Relaxed structures: Fm-3m CaO(100) on R-3m BaSiF6(11-20)

5 cells of CaO(100) on 2 of BaSiF6(11-20), with [001] along [1-10-1]; the film is strained by +1.5% and −2.0% in the plane and +0.4% along its normal. The learned potential PET-MAD placed the film on the substrate, for up to three pairs of terminations. DFT then relaxed up to 6 Å on each side of the interface, with the rest of the substrate held and the rest of the film rigid, and the same atoms of each slab alone.

The interface (12 Ba, 40 Ca, 72 F, 40 O and 12 Si atoms), relaxed in r2SCAN+rVV10:
176
Lattice="4.7223 0 0 2.0742 12.0987 0 0 0 53.76" pbc="T T F"
F 3.409 0.625 7.17
F 4.707 5.421 7.174
F 2.085 6.674 7.17
F 3.383 11.47 7.174
F 1.574 1.524 8.33
F 1.827 4.521 8.327
Si 1.039 6.047 8.302
F 4.972 7.573 8.33
F 5.226 10.57 8.327
Si 4.437 12.096 8.302
Ba 4.063 3.023 8.451
Ba 2.739 9.073 8.451
F 3.416 0.566 9.536
F 4.716 5.48 9.542
F 2.092 6.616 9.536
F 3.392 11.53 9.542
F 0.616 2.49 10.797
F 2.782 3.558 10.797
F 4.014 8.539 10.797
F 6.18 9.608 10.797
Ba 0.001 -0.001 11.937
Ba 3.399 6.048 11.937
F 2.403 1.486 11.982
Si 1.7 3.024 11.993
F 0.998 4.563 11.981
F 5.801 7.535 11.982
Si 5.098 9.074 11.993
F 4.396 10.612 11.981
F 0.612 2.489 13.171
F 2.786 3.56 13.171
F 4.01 8.538 13.171
F 6.185 9.61 13.171
F 3.448 0.536 14.362
F 4.672 5.514 14.362
F 2.124 6.585 14.362
F 3.348 11.563 14.362
Si 2.361 0 15.549
F 1.655 1.543 15.549
Ba 4.06 3.025 15.549
F 1.743 4.506 15.549
Si 1.037 6.049 15.549
F 5.054 7.592 15.549
Ba 2.736 9.074 15.549
F 5.141 10.556 15.549
F 3.448 0.536 16.737
F 4.672 5.514 16.737
F 2.124 6.585 16.737
F 3.348 11.563 16.737
F 0.612 2.489 17.927
F 2.786 3.56 17.927
F 4.01 8.538 17.927
F 6.185 9.61 17.927
Ba 0 0 19.115
F 2.405 1.482 19.115
Si 1.699 3.025 19.115
F 0.993 4.568 19.115
Ba 3.398 6.049 19.115
F 5.803 7.531 19.115
Si 5.097 9.074 19.115
F 4.391 10.617 19.115
F 0.612 2.489 20.302
F 2.786 3.56 20.302
F 4.01 8.538 20.302
F 6.185 9.61 20.302
F 3.448 0.536 21.493
F 4.672 5.514 21.493
F 2.124 6.585 21.493
F 3.348 11.563 21.493
Si 2.36 0.001 22.663
F 1.659 1.544 22.689
Ba 4.046 3.059 22.692
F 1.738 4.511 22.664
Si 1.038 6.049 22.691
F 5.058 7.586 22.666
Ba 2.75 9.041 22.692
F 5.137 10.557 22.685
F 3.459 0.523 23.84
F 3.336 11.576 23.84
F 4.688 5.511 23.882
F 2.106 6.592 23.884
F 2.654 3.683 25.048
F 4.144 8.422 25.048
F 0.534 2.562 25.129
F 6.262 9.537 25.128
Ba 0 0.001 26.126
F 2.459 1.472 26.062
F 4.338 10.628 26.055
Si 1.716 2.993 26.267
Si 5.082 9.109 26.269
F 0.964 4.503 26.536
Ba 3.399 6.052 26.486
F 5.836 7.6 26.54
F 2.912 3.439 27.364
F 3.885 8.666 27.364
F 0.779 2.231 27.452
F 6.021 9.868 27.454
O 3.399 6.052 29.225
Ca 1.163 1.25 29.725
O 3.526 1.169 29.721
Ca 3.472 3.584 29.654
Ca 1.037 6.052 29.701
Ca 3.325 8.521 29.654
O 3.271 10.935 29.72
Ca 5.634 10.854 29.725
O 1.098 3.697 29.854
O 5.699 8.407 29.854
O 1.157 1.21 32.086
Ca 3.518 1.211 32.078
Ca 1.097 3.633 32.096
O 3.457 3.668 32.073
O 1.037 6.052 32.057
Ca 3.399 6.052 32.103
O 3.34 8.436 32.073
Ca 5.7 8.471 32.096
Ca 3.28 10.894 32.078
O 5.64 10.894 32.086
Ca 1.152 1.213 34.477
O 3.513 1.213 34.477
O 1.095 3.632 34.477
Ca 3.456 3.632 34.477
Ca 1.037 6.052 34.477
O 3.399 6.052 34.477
Ca 3.341 8.472 34.477
O 5.702 8.472 34.477
O 3.284 10.892 34.477
Ca 5.645 10.892 34.477
O 1.152 1.213 36.882
Ca 3.513 1.213 36.882
Ca 1.095 3.632 36.882
O 3.456 3.632 36.882
O 1.037 6.052 36.882
Ca 3.399 6.052 36.882
O 3.341 8.472 36.882
Ca 5.702 8.472 36.882
Ca 3.284 10.892 36.882
O 5.645 10.892 36.882
Ca 1.152 1.213 39.287
O 3.513 1.213 39.287
O 1.095 3.632 39.287
Ca 3.456 3.632 39.287
Ca 1.037 6.052 39.287
O 3.399 6.052 39.287
Ca 3.341 8.472 39.287
O 5.702 8.472 39.287
O 3.284 10.892 39.287
Ca 5.645 10.892 39.287
O 1.152 1.213 41.693
Ca 3.513 1.213 41.693
Ca 1.095 3.632 41.693
O 3.456 3.632 41.693
O 1.037 6.052 41.693
Ca 3.399 6.052 41.693
O 3.341 8.472 41.693
Ca 5.702 8.472 41.693
Ca 3.284 10.892 41.693
O 5.645 10.892 41.693
Ca 1.153 1.213 44.086
O 3.513 1.212 44.076
O 1.095 3.631 44.076
Ca 3.457 3.633 44.086
Ca 1.038 6.053 44.086
O 3.398 6.051 44.076
Ca 3.342 8.472 44.086
O 5.702 8.471 44.076
O 3.284 10.891 44.076
Ca 5.646 10.892 44.086
O 1.152 1.209 46.424
O 3.456 3.629 46.424
O 1.037 6.049 46.424
O 3.341 8.468 46.424
O 5.645 10.888 46.424
Ca 3.514 1.211 46.456
Ca 1.096 3.631 46.456
Ca 3.4 6.05 46.456
Ca 5.703 8.47 46.456
Ca 3.285 10.89 46.456

The strained slab of Fm-3m CaO(100) alone (40 Ca and 40 O atoms), relaxed in r2SCAN+rVV10:
80
Lattice="4.7223 0 0 2.0742 12.0987 0 0 0 30.24" pbc="T T F"
Ca 1.155 1.22 6.759
O 3.516 1.219 6.78
O 1.098 3.639 6.78
Ca 3.459 3.64 6.759
Ca 1.04 6.059 6.759
O 3.402 6.059 6.78
Ca 3.344 8.479 6.759
O 5.705 8.479 6.78
O 3.287 10.898 6.78
Ca 5.648 10.899 6.759
O 1.155 1.22 9.112
Ca 3.516 1.22 9.122
Ca 1.098 3.64 9.122
O 3.459 3.64 9.112
O 1.04 6.059 9.112
Ca 3.402 6.059 9.122
O 3.344 8.479 9.112
Ca 5.705 8.479 9.122
Ca 3.287 10.899 9.122
O 5.648 10.899 9.112
Ca 1.155 1.221 11.512
O 3.516 1.221 11.512
O 1.098 3.64 11.512
Ca 3.459 3.64 11.512
Ca 1.04 6.06 11.512
O 3.402 6.06 11.512
Ca 3.344 8.48 11.512
O 5.705 8.48 11.512
O 3.287 10.9 11.512
Ca 5.648 10.9 11.512
O 1.155 1.221 13.918
Ca 3.516 1.221 13.918
Ca 1.098 3.64 13.918
O 3.459 3.64 13.918
O 1.04 6.06 13.918
Ca 3.402 6.06 13.918
O 3.344 8.48 13.918
Ca 5.705 8.48 13.918
Ca 3.287 10.9 13.918
O 5.648 10.9 13.918
Ca 1.155 1.221 16.323
O 3.516 1.221 16.323
O 1.098 3.64 16.323
Ca 3.459 3.64 16.323
Ca 1.04 6.06 16.323
O 3.402 6.06 16.323
Ca 3.344 8.48 16.323
O 5.705 8.48 16.323
O 3.287 10.9 16.323
Ca 5.648 10.9 16.323
O 1.155 1.221 18.728
Ca 3.516 1.221 18.728
Ca 1.098 3.64 18.728
O 3.459 3.64 18.728
O 1.04 6.06 18.728
Ca 3.402 6.06 18.728
O 3.344 8.48 18.728
Ca 5.705 8.48 18.728
Ca 3.287 10.9 18.728
O 5.648 10.9 18.728
Ca 1.156 1.221 21.122
O 3.516 1.22 21.111
O 1.097 3.639 21.111
Ca 3.459 3.641 21.122
Ca 1.041 6.061 21.122
O 3.401 6.059 21.111
Ca 3.345 8.48 21.122
O 5.705 8.479 21.111
O 3.286 10.899 21.111
Ca 5.648 10.9 21.122
O 1.155 1.217 23.459
Ca 3.517 1.219 23.491
Ca 1.099 3.638 23.491
O 3.459 3.637 23.459
O 1.04 6.057 23.459
Ca 3.402 6.058 23.491
O 3.344 8.476 23.459
Ca 5.706 8.478 23.491
Ca 3.288 10.898 23.491
O 5.648 10.896 23.459
